Relaxed crystal structures

Rh2NbGa (Fm-3m), relaxed in r2SCAN:
{"group": "Fm-3m", "cell": {"a": 6.207}, "sites": [["Nb", "4a", 0, 0, 0], ["Ga", "4b", 0.5, 0.5, 0.5], ["Rh", "8c", 0.25, 0.25, 0.25]]}

Nb2MoRh (P42/mmc), relaxed in r2SCAN:
{"group": "P4_2/mmc", "cell": {"a": 5.087, "c": 5.068}, "sites": [["Nb", "4k", 0.25, 0.5, 0.5], ["Mo", "2e", 0, 0, 0.25], ["Rh", "2c", 0, 0.5, 0]]}

Nb5Rh3N (P63/mcm), relaxed in r2SCAN:
{"group": "P6_3/mcm", "cell": {"a": 7.816, "c": 5.141}, "sites": [["Nb", "4d", "1/3", "2/3", 0], ["Nb", "6g", 0.2298, 0, 0.25], ["Rh", "6g", 0.5826, 0, 0.25], ["N", "2b", 0, 0, 0]]}

Nb2Rh4ZnGa (P4/mmm), relaxed in r2SCAN:
{"group": "P4/mmm", "cell": {"a": 4.497, "c": 5.846}, "sites": [["Zn", "1a", 0, 0, 0], ["Ga", "1d", 0.5, 0.5, 0.5], ["Nb", "1c", 0.5, 0.5, 0], ["Nb", "1b", 0, 0, 0.5], ["Rh", "4i", 0, 0.5, 0.2506]]}

Ti2NbRh (P4/mmm), relaxed in r2SCAN:
{"group": "P4/mmm", "cell": {"a": 3.112, "c": 6.586}, "sites": [["Rh", "1a", 0, 0, 0], ["Nb", "1b", 0, 0, 0.5], ["Ti", "2h", 0.5, 0.5, 0.2367]]}

Ti2NbRh (Fm-3m), relaxed in r2SCAN:
{"group": "Fm-3m", "cell": {"a": 6.314}, "sites": [["Rh", "4a", 0, 0, 0], ["Nb", "4b", 0.5, 0.5, 0.5], ["Ti", "8c", 0.25, 0.25, 0.25]]}

Nb7Rh6 (R-3m), relaxed in r2SCAN:
{"group": "R-3m", "cell": {"a": 5.232, "c": 26.527}, "sites": [["Nb", "3a", 0, 0, 0], ["Nb", "6c", 0, 0, 0.1667], ["Nb", "6c", 0, 0, 0.3485], ["Nb", "6c", 0, 0, 0.452], ["Rh", "18h", 0.8361, 0.1639, 0.2548]]}

Zr2Nb5Rh6 (R-3m), relaxed in r2SCAN:
{"group": "R-3m", "cell": {"a": 5.301, "c": 26.577}, "sites": [["Nb", "3a", 0, 0, 0], ["Nb", "6c", 0, 0, 0.1668], ["Zr", "6c", 0, 0, 0.3502], ["Nb", "6c", 0, 0, 0.4545], ["Rh", "18h", 0.8353, 0.1647, 0.2544]]}

Nb5Rh3O (P63/mcm), relaxed in r2SCAN:
{"group": "P6_3/mcm", "cell": {"a": 7.86, "c": 5.079}, "sites": [["Nb", "4d", "1/3", "2/3", 0], ["Nb", "6g", 0.2395, 0, 0.25], ["Rh", "6g", 0.5881, 0, 0.25], ["O", "2b", 0, 0, 0]]}

Nb5Rh3C (P63/mcm), relaxed in r2SCAN:
{"group": "P6_3/mcm", "cell": {"a": 7.841, "c": 5.168}, "sites": [["Nb", "4d", "1/3", "2/3", 0], ["Nb", "6g", 0.2298, 0, 0.25], ["Rh", "6g", 0.5795, 0, 0.25], ["C", "2b", 0, 0, 0]]}

Ti2Nb3Rh3C (P63/mcm), relaxed in r2SCAN:
{"group": "P6_3/mcm", "cell": {"a": 7.709, "c": 5.16}, "sites": [["Ti", "4d", "1/3", "2/3", 0], ["Nb", "6g", 0.233, 0, 0.25], ["Rh", "6g", 0.5808, 0, 0.25], ["C", "2b", 0, 0, 0]]}
